Relaxed point defects in CuGa3As2Se2 (P-4m2)

Each is one defect in a periodic cell, named by the atoms that it adds and removes. Nearby atoms may have rearranged, and its site needn't be the most stable one. Unless it was free, the lattice is the bulk crystal's, which may come from another functional.

Cu in place of one As atom (As15Cu9Ga24Se16, charge -1, atomic moments summing to 0.7 μB), relaxed in r2SCAN:
64
Lattice="7.9524 7.9524 0 -7.9524 7.9524 0 0 0 11.2825" pbc="T T T"
Cu -3.97 4.008 0.045
Cu -3.92 7.935 0.025
Cu 3.937 7.949 0.006
Cu 0.001 7.978 0.015
Cu 0.01 11.907 0.02
Se 2.053 4.093 1.217
Se -5.932 7.94 1.288
Se 5.973 7.86 1.273
Se -1.952 3.942 1.356
Se -1.948 7.926 1.393
Se 1.988 7.98 1.383
Se -1.948 11.892 1.386
Se 1.998 11.963 1.383
Ga 1.714 2.106 2.659
Ga -1.753 1.843 2.786
Ga -1.963 5.918 2.821
Ga -5.993 6.032 2.808
Ga 1.974 5.954 2.793
Ga 2.016 9.97 2.83
Ga -1.976 13.898 2.808
Ga -2.027 9.913 2.865
As -4.105 9.955 4.134
Cu 0.06 2 4.225
As -3.978 5.964 4.204
As 3.973 5.966 4.204
As 0.008 9.944 4.229
As 4.077 9.918 4.153
As 0.013 5.857 4.261
As -0.016 14.037 4.261
Ga -3.928 3.943 5.602
Ga -0.022 7.917 5.644
Ga -4.038 7.992 5.591
Ga 3.956 7.966 5.627
Ga -3.994 11.904 5.601
Ga 0.018 11.971 5.641
Ga -0.158 0.222 5.716
Ga 0.07 3.776 5.728
As -2.038 7.961 7.031
As -1.993 11.922 7.036
As 2.026 11.926 7.04
As -1.97 3.98 7.081
As 2.043 3.981 7.134
As -6.015 7.977 7.057
As 1.971 7.953 7.065
As 5.877 7.949 7.152
Ga 5.933 5.934 8.484
Ga -2.017 5.979 8.46
Ga 1.992 5.981 8.504
Ga -5.949 9.93 8.516
Ga -1.989 9.938 8.453
Ga 1.977 9.95 8.469
Ga 5.925 9.966 8.519
Ga 1.986 13.917 8.454
Se -0.009 1.988 9.948
Se -3.981 5.968 9.932
Se -0.02 6.01 9.907
Se -3.936 9.909 9.943
Se -0.004 9.943 9.915
Se 0 13.866 9.897
Se 3.979 5.957 9.956
Se 3.938 9.96 9.967
Cu 0.015 15.854 11.245
Cu -0.016 4.024 11.26
Cu -3.883 11.899 11.254

Cu in place of one As atom (As15Cu9Ga24Se16, charge -3, atomic moments summing to 0.7 μB), loosely relaxed in r2SCAN:
64
Lattice="7.9524 7.9524 0 -7.9524 7.9524 0 0 0 11.2825" pbc="T T T"
Cu 3.933 3.962 0.037
Cu -0.009 7.95 0.039
Cu -0.004 11.885 0.032
Cu -0.038 15.821 0.03
Cu -3.907 3.983 0.067
Cu -0.033 4.015 0.071
Se 2.029 7.999 1.343
Se 1.986 4.078 1.402
Se -5.943 7.782 1.369
Se 5.941 7.815 1.416
Se -2.01 7.975 1.358
Se -1.998 11.836 1.356
Se 2.022 11.843 1.353
Se -1.94 3.988 1.499
Cu 0.028 0.714 2.5
Ga -1.964 6.01 2.82
Ga 1.986 6.039 2.807
Ga -1.986 13.814 2.799
Ga 1.989 13.82 2.802
Ga -2.059 9.915 2.876
Ga 2.076 9.925 2.866
Ga 1.424 2.447 3.354
Ga -1.326 2.338 3.586
As 3.977 5.944 4.243
As -3.969 5.951 4.238
As 0.015 6.04 4.244
As -4.122 9.946 4.188
As 0.015 9.944 4.218
As 4.145 9.936 4.189
As -0.001 13.896 4.22
Ga -0.087 0.357 5.234
Ga 0.026 3.761 5.294
Ga -4.042 7.977 5.639
Ga 4.022 7.976 5.644
Ga -3.931 3.933 5.657
Ga -0.003 7.989 5.677
Ga -4.005 11.884 5.66
Ga 0.006 11.926 5.652
As 1.91 3.944 7.024
As -1.883 3.968 7.012
As 6.044 7.935 7.013
As -6.087 7.973 6.977
As -2.024 7.938 7.068
As 2.014 7.951 7.075
As -1.995 11.909 7.072
As 2.011 11.918 7.074
Ga -1.942 1.971 8.425
Ga 1.948 5.927 8.449
Ga 1.949 13.944 8.435
Ga 1.934 1.961 8.452
Ga -1.998 5.915 8.459
Ga 5.954 5.974 8.451
Ga -2.017 9.919 8.476
Ga 2.007 9.932 8.493
Se -3.988 5.949 9.916
Se 3.956 5.92 9.906
Se -0.015 5.97 9.935
Se -4.014 9.941 9.924
Se -0.003 9.915 9.922
Se 4.029 9.954 9.925
Se -0.012 13.854 9.915
Se -0.007 1.973 9.988
Cu -3.993 7.949 11.248
Cu 3.974 7.931 11.215

Cu in place of one Ga atom (As16Cu9Ga23Se16, charge -2), relaxed in r2SCAN:
64
Lattice="7.9524 7.9524 0 -7.9524 7.9524 0 0 0 11.2825" pbc="T T T"
Cu -3.995 7.952 0.009
Se -1.975 3.993 1.347
Se 2.009 3.993 1.342
Se 2.013 7.952 1.345
Se -1.974 11.91 1.347
Se 2.009 11.913 1.343
Se -5.962 7.952 1.369
Se -1.978 7.953 1.355
Se 5.984 7.954 1.362
Ga -1.932 2.008 2.824
Ga 1.921 2.007 2.827
Ga -2.006 5.967 2.815
Ga 1.999 5.967 2.805
Ga -2.007 9.937 2.816
Ga 1.998 9.938 2.804
Ga -1.933 13.898 2.822
Ga 1.921 13.898 2.828
As -3.997 5.976 4.218
As 0.001 5.976 4.207
As 3.992 5.972 4.21
As -3.999 9.93 4.219
As 0.001 9.929 4.206
As 3.992 9.934 4.21
As -0.006 1.919 4.267
As -0.008 13.985 4.266
Ga -0.004 3.948 5.587
Ga 3.973 3.977 5.637
Cu -7.94 7.952 5.625
Ga -0.001 7.953 5.645
Ga 3.972 11.929 5.637
Ga -0.004 11.957 5.587
Ga -4.034 7.952 5.695
Ga 4.032 7.953 5.68
As -6.053 7.954 7.025
As 6.064 7.953 6.995
As -1.982 3.963 7.058
As 1.977 3.959 7.058
As -1.989 7.952 7.06
As 1.997 7.952 7.054
As -1.982 11.944 7.059
As 1.977 11.943 7.059
Ga 5.948 6.029 8.443
Ga 5.947 9.878 8.443
Ga -5.952 6.02 8.455
Ga -1.993 5.955 8.464
Ga 1.986 5.955 8.46
Ga -5.953 9.886 8.458
Ga 1.986 9.949 8.461
Ga -1.993 9.95 8.463
Se -0.002 1.993 9.912
Se -3.963 5.965 9.931
Se 0.001 5.967 9.916
Se 3.967 5.956 9.921
Se -3.962 9.94 9.931
Se 0.001 9.939 9.915
Se 3.967 9.949 9.921
Se -0.001 13.913 9.911
Cu -3.972 3.981 11.277
Cu 0 3.974 11.275
Cu -0.002 7.953 11.281
Cu 3.992 7.952 11.267
Cu 7.95 7.953 11.27
Cu -3.972 11.924 11.277
Cu 0 11.932 11.275

Ga in place of one Se atom (As16Cu8Ga25Se15, charge +1), relaxed in r2SCAN:
64
Lattice="7.9524 7.9524 0 -7.9524 7.9524 0 0 0 11.2825" pbc="T T T"
Cu 0.018 4.125 0.154
Cu 0.009 15.77 0.15
Se 2.063 3.948 1.316
Se -2.024 3.962 1.331
Se -1.952 7.936 1.342
Se 1.984 7.939 1.339
Se -5.896 7.991 1.315
Se 5.924 7.975 1.335
Se -1.948 11.95 1.345
Se 1.984 11.951 1.339
Ga -1.985 1.993 2.807
Ga 1.986 1.992 2.826
Ga -1.994 5.968 2.806
Ga 1.977 5.978 2.804
Ga 5.957 5.967 2.806
Ga -1.985 9.943 2.778
Ga 1.981 9.945 2.774
Ga 1.979 13.913 2.803
As -0.002 1.99 4.219
As -0.004 5.93 4.216
As -3.975 5.971 4.216
As 3.976 5.965 4.214
As -3.961 9.946 4.198
As 0.003 9.944 4.186
As 3.97 9.943 4.194
As -0.002 13.96 4.214
Ga 3.972 3.972 5.638
Ga -0.008 7.945 5.599
Ga -3.98 7.966 5.637
Ga 3.961 7.969 5.637
Ga -0.009 11.943 5.597
Ga 3.962 11.917 5.636
Ga 0.003 0.023 5.684
Ga 0.002 3.958 5.682
As -1.975 7.948 7.04
As 1.965 7.95 7.042
As -1.975 11.942 7.04
As 1.966 11.94 7.04
As -2.002 3.922 7.099
As 2.007 3.922 7.082
As -5.944 8.014 7.083
As 5.95 8.015 7.098
Ga -2.012 5.949 8.432
Ga 2.022 5.938 8.42
Ga -5.932 5.997 8.421
Ga 5.937 5.988 8.432
Ga -1.955 9.946 8.437
Ga 1.906 9.945 8.441
Ga -5.915 9.944 8.642
Ga 5.843 9.945 8.662
Se 0.014 5.906 9.879
Se -3.971 5.97 9.905
Se 3.981 5.966 9.906
Se -3.84 9.944 9.925
Se -0.017 9.942 9.927
Se 3.808 9.945 9.943
Se 0.011 13.982 9.88
Ga 0.008 1.993 10.057
Cu -0.005 7.908 11.233
Cu 3.935 7.945 11.249
Cu 3.934 11.945 11.25
Cu -0.004 11.977 11.232
Cu -3.925 7.955 11.253
Cu -3.918 11.932 11.253

Ga in place of one Se atom (As16Cu8Ga25Se15, charge -1), loosely relaxed in r2SCAN:
64
Lattice="7.9524 7.9524 0 -7.9524 7.9524 0 0 0 11.2825" pbc="T T T"
Cu 0.082 4.091 0.225
Cu 0.07 15.746 0.216
Se -2.007 3.965 1.316
Se -1.95 7.924 1.319
Se 2.003 7.92 1.314
Se 5.94 7.92 1.321
Se -1.946 11.914 1.318
Se 2.006 11.925 1.311
Se 2.132 3.975 1.373
Se -5.834 7.913 1.375
Ga 1.983 9.925 2.748
Ga -2.021 5.948 2.779
Ga 5.927 5.929 2.781
Ga 1.993 5.968 2.81
Ga -5.948 9.922 2.811
Ga -1.987 9.922 2.763
Ga 5.972 9.921 2.758
Ga 1.99 13.873 2.815
As -0.002 1.97 4.18
As -0.015 5.938 4.181
As 3.971 5.943 4.217
As -3.978 5.95 4.211
As -3.953 9.92 4.206
As 0.003 9.925 4.173
As 3.972 9.926 4.159
As -0.019 13.911 4.181
Ga -0.01 3.963 5.633
Ga 3.952 3.952 5.643
Ga -3.999 7.935 5.643
Ga -0.02 7.932 5.6
Ga 3.97 7.948 5.609
Ga -0.011 11.921 5.601
Ga 3.97 11.906 5.607
Ga -0.01 15.885 5.635
As -2.017 3.906 7.027
As -1.986 7.933 7.049
As 1.965 7.933 7.024
As 5.936 7.984 7.029
As -1.983 11.908 7.043
As 1.969 11.903 7.029
As 1.977 3.902 7.058
As -5.974 7.987 7.056
Ga -2.01 5.901 8.403
Ga 2.003 5.915 8.402
Ga -5.953 5.974 8.398
Ga 5.944 5.986 8.399
Ga -1.999 9.923 8.473
Ga 1.954 9.916 8.458
Ga -1.845 1.968 8.594
Ga 1.759 1.967 8.644
Se 3.913 9.921 9.844
Se 0.006 5.843 9.882
Se -3.976 5.944 9.878
Se 3.982 5.95 9.877
Se -3.954 9.922 9.868
Se -0.01 9.923 9.914
Se 0.005 13.999 9.878
Ga -0.096 1.972 10.316
Cu -3.922 7.948 11.202
Cu 0.006 7.875 11.21
Cu 3.949 7.956 11.203
Cu -3.909 11.898 11.195
Cu 3.954 11.888 11.199
Cu 0.007 11.974 11.208

Ga in place of one As atom (As15Cu8Ga25Se16, charge -1, atomic moments summing to 0.8 μB), relaxed in r2SCAN:
64
Lattice="7.9524 7.9524 0 -7.9524 7.9524 0 0 0 11.2825" pbc="T T T"
Cu -0.001 3.996 0.013
Cu -3.955 7.969 0.002
Cu 0.005 7.961 0.003
Cu -3.954 11.911 0.002
Cu 0.004 11.92 0.003
Cu -0.001 15.883 0.014
Se -1.986 3.997 1.338
Se 2.024 4.005 1.322
Se -5.929 7.923 1.322
Se 5.965 7.932 1.337
Se -1.966 7.971 1.358
Se 2.006 7.963 1.36
Se -1.966 11.911 1.359
Se 2.006 11.919 1.36
Ga -1.929 1.988 2.829
Ga 1.879 1.988 2.819
Ga -5.976 5.975 2.801
Ga -1.984 5.977 2.808
Ga 1.977 5.954 2.801
Ga -1.995 9.941 2.839
Ga 1.976 9.941 2.824
Ga -1.985 13.904 2.808
As -3.978 5.965 4.215
As 0 5.999 4.226
As 3.974 5.965 4.216
As -3.996 9.941 4.193
As -0.001 9.941 4.228
As 3.98 9.942 4.195
As -0.001 13.882 4.226
Ga 0.008 1.987 4.254
Ga -0.024 0.026 5.576
Ga -0.024 3.949 5.575
Ga -3.965 3.967 5.641
Ga 3.956 3.962 5.637
Ga -3.997 7.968 5.638
Ga -0.003 7.963 5.644
Ga 3.988 7.963 5.64
Ga -0.004 11.918 5.644
As -1.977 4 7.072
As 1.964 3.99 7.062
As -5.989 7.939 7.063
As 5.975 7.93 7.073
As -1.996 7.954 7.064
As 1.995 7.954 7.067
As -1.996 11.928 7.065
As 1.994 11.927 7.068
Ga -1.975 1.988 8.452
Ga 1.968 1.989 8.46
Ga -5.963 5.968 8.477
Ga -2.004 5.961 8.481
Ga 1.99 5.961 8.478
Ga 5.948 5.968 8.481
Ga -2.003 9.941 8.47
Ga 1.991 9.94 8.475
Se -0.001 1.987 9.944
Se 3.979 5.946 9.946
Se -3.974 5.983 9.946
Se 0.003 5.979 9.925
Se -3.981 9.941 9.923
Se 0.003 9.941 9.92
Se 3.994 9.941 9.928
Se 0.003 13.902 9.925
Cu -3.984 3.985 11.273
Cu 3.967 7.945 11.271

Ga in place of one Cu atom (As16Cu7Ga25Se16, charge +2), loosely relaxed in r2SCAN:
64
Lattice="7.9524 7.9524 0 -7.9524 7.9524 0 0 0 11.2825" pbc="T T T"
Ga -0.001 0.004 0.013
Cu -3.981 3.984 -0.001
Cu -0.003 4.009 0.036
Cu 3.972 3.98 -0.001
Cu -0.003 11.91 0.035
Se -1.985 3.993 1.343
Se 2.008 3.997 1.343
Se -5.908 7.955 1.347
Se -1.974 7.954 1.346
Se -1.985 11.917 1.344
Se 2.007 11.914 1.343
Se 1.999 7.955 1.351
Se 5.928 7.957 1.359
Ga -1.99 2.075 2.837
Ga 1.984 2.074 2.829
Ga -1.982 5.975 2.802
Ga 1.98 5.977 2.806
Ga -1.983 9.933 2.8
Ga 1.98 9.934 2.805
Ga -1.991 13.836 2.835
Ga 1.984 13.837 2.829
As 0.001 1.991 4.22
As -3.969 5.972 4.207
As -0.001 5.969 4.216
As 3.967 5.97 4.218
As -3.969 9.941 4.208
As -0.001 9.944 4.214
As 3.967 9.941 4.219
As -0.001 13.921 4.218
Ga -3.978 3.985 5.641
Ga -0.003 3.984 5.642
Ga 3.974 3.974 5.643
Ga -3.969 7.956 5.634
Ga -0.003 7.957 5.639
Ga 3.963 7.955 5.643
Ga 7.946 7.956 5.642
Ga -0.004 11.928 5.642
As -1.987 3.981 7.067
As 1.982 3.981 7.069
As -5.961 7.956 7.053
As -1.986 7.956 7.063
As 1.98 7.956 7.067
As 5.958 7.956 7.061
As -1.986 11.93 7.068
As 1.982 11.929 7.068
Ga -5.885 5.974 8.447
Ga -5.883 9.937 8.449
Ga -1.977 5.972 8.474
Ga 1.974 5.973 8.477
Ga 5.878 5.971 8.453
Ga -1.978 9.939 8.475
Ga 1.974 9.939 8.478
Ga 5.878 9.941 8.453
Se 0.006 2.021 9.924
Se -3.958 5.96 9.931
Se 0.001 5.964 9.931
Se 3.957 5.96 9.94
Se -3.957 9.953 9.934
Se 0 9.953 9.93
Se 3.958 9.954 9.942
Se 0.005 13.892 9.924
Cu -3.941 7.956 11.243
Cu 3.935 7.957 11.246
Cu -0.002 7.959 11.277

Se in place of one As atom (As31Cu16Ga48Se33, charge +1), relaxed in r2SCAN:
128
Lattice="-15.9049 0 0 0 -15.9049 0 -7.9524 -7.9524 11.2825" pbc="T T T"
Cu -11.93 -7.953 0.001
Cu -7.955 -7.956 0.004
Cu -3.98 -7.953 0.002
Cu -11.931 -3.975 0.002
Cu -7.956 -3.974 0.003
Cu -3.98 -3.975 0.003
Se -13.941 -15.908 1.345
Se -9.953 -15.902 1.346
Se -5.971 -15.903 1.345
Se -1.984 -15.907 1.345
Se -13.943 -11.918 1.345
Se -9.953 -11.927 1.346
Se -5.97 -11.927 1.346
Se -1.982 -11.919 1.344
Se -9.95 -7.952 1.349
Se -5.974 -7.952 1.35
Se -13.927 -7.947 1.344
Se -1.996 -7.95 1.347
Se -13.927 -3.974 1.346
Se -9.95 -3.973 1.349
Se -5.974 -3.973 1.349
Se -1.996 -3.972 1.349
Ga -13.817 -13.911 2.734
Ga -2.086 -13.911 2.734
Ga -9.934 -13.914 2.788
Ga -5.973 -13.914 2.787
Ga -13.899 -9.92 2.802
Ga -9.935 -9.938 2.795
Ga -5.971 -9.938 2.795
Ga -2.005 -9.923 2.805
Ga -13.913 -5.96 2.802
Ga -9.938 -5.961 2.797
Ga -5.967 -5.961 2.798
Ga -1.993 -5.96 2.802
Ga -13.9 -1.998 2.803
Ga -9.936 -1.985 2.795
Ga -5.971 -1.985 2.794
Ga -2.004 -1.996 2.806
As -15.904 -17.893 4.201
As -11.924 -17.894 4.215
As -7.954 -17.891 4.211
As -3.985 -17.896 4.214
Se -15.909 -13.918 4.21
As -11.92 -13.915 4.235
As -7.954 -13.915 4.21
As -3.988 -13.915 4.23
As -15.904 -9.935 4.198
As -11.923 -9.935 4.214
As -7.953 -9.939 4.212
As -3.984 -9.934 4.213
As -15.906 -5.962 4.21
As -11.927 -5.962 4.211
As -7.953 -5.963 4.212
As -3.98 -5.962 4.213
Ga -11.913 -15.919 5.643
Ga -7.947 -15.905 5.635
Ga -3.981 -15.919 5.64
Ga -11.911 -11.911 5.644
Ga -7.947 -11.926 5.635
Ga -3.982 -11.911 5.641
Ga -19.878 -7.945 5.641
Ga -15.901 -7.944 5.647
Ga -11.925 -7.945 5.64
Ga -7.949 -7.95 5.636
Ga -19.878 -3.98 5.642
Ga -15.902 -3.981 5.647
Ga -11.926 -3.98 5.64
Ga -7.95 -3.975 5.636
Ga -15.901 -15.983 5.704
Ga -15.9 -11.843 5.704
As -17.889 -19.887 7.066
As -13.914 -19.887 7.066
As -9.938 -19.883 7.061
As -5.962 -19.884 7.061
As -17.904 -15.905 7.077
As -13.898 -15.904 7.076
As -9.93 -15.907 7.069
As -5.963 -15.907 7.068
As -17.903 -11.932 7.077
As -13.898 -11.933 7.076
As -9.929 -11.928 7.07
As -5.963 -11.928 7.069
As -17.889 -7.951 7.066
As -13.914 -7.951 7.065
As -9.938 -7.952 7.062
As -5.961 -7.952 7.062
Ga -21.859 -21.87 8.471
Ga -17.886 -21.871 8.484
Ga -13.913 -21.871 8.485
Ga -9.938 -21.87 8.47
Ga -21.861 -17.9 8.475
Ga -17.886 -17.911 8.489
Ga -13.915 -17.911 8.488
Ga -9.937 -17.9 8.476
Ga -21.863 -13.917 8.48
Ga -17.885 -13.918 8.499
Ga -13.913 -13.918 8.499
Ga -9.936 -13.917 8.481
Ga -21.862 -9.935 8.477
Ga -17.887 -9.926 8.49
Ga -13.914 -9.926 8.488
Ga -9.937 -9.935 8.478
Se -19.879 -21.876 9.927
Se -15.9 -21.877 9.929
Se -11.92 -21.876 9.926
Se -7.948 -21.875 9.916
Se -19.879 -17.9 9.932
Se -15.901 -17.901 9.934
Se -11.924 -17.898 9.93
Se -7.948 -17.892 9.924
Se -19.877 -13.924 9.934
Se -15.9 -13.926 9.938
Se -11.924 -13.924 9.936
Se -7.948 -13.922 9.93
Se -11.924 -9.95 9.932
Se -7.948 -9.952 9.927
Se -19.879 -9.948 9.934
Se -15.901 -9.949 9.933
Cu -19.889 -19.882 11.281
Cu -15.908 -19.884 11.281
Cu -11.928 -19.881 11.279
Cu -7.955 -19.879 11.252
Cu -7.956 -15.901 11.279
Cu -7.957 -11.929 11.28
Cu -19.889 -7.95 11.28
Cu -15.908 -7.95 11.28
Cu -11.928 -7.951 11.278
Cu -7.956 -7.95 11.255
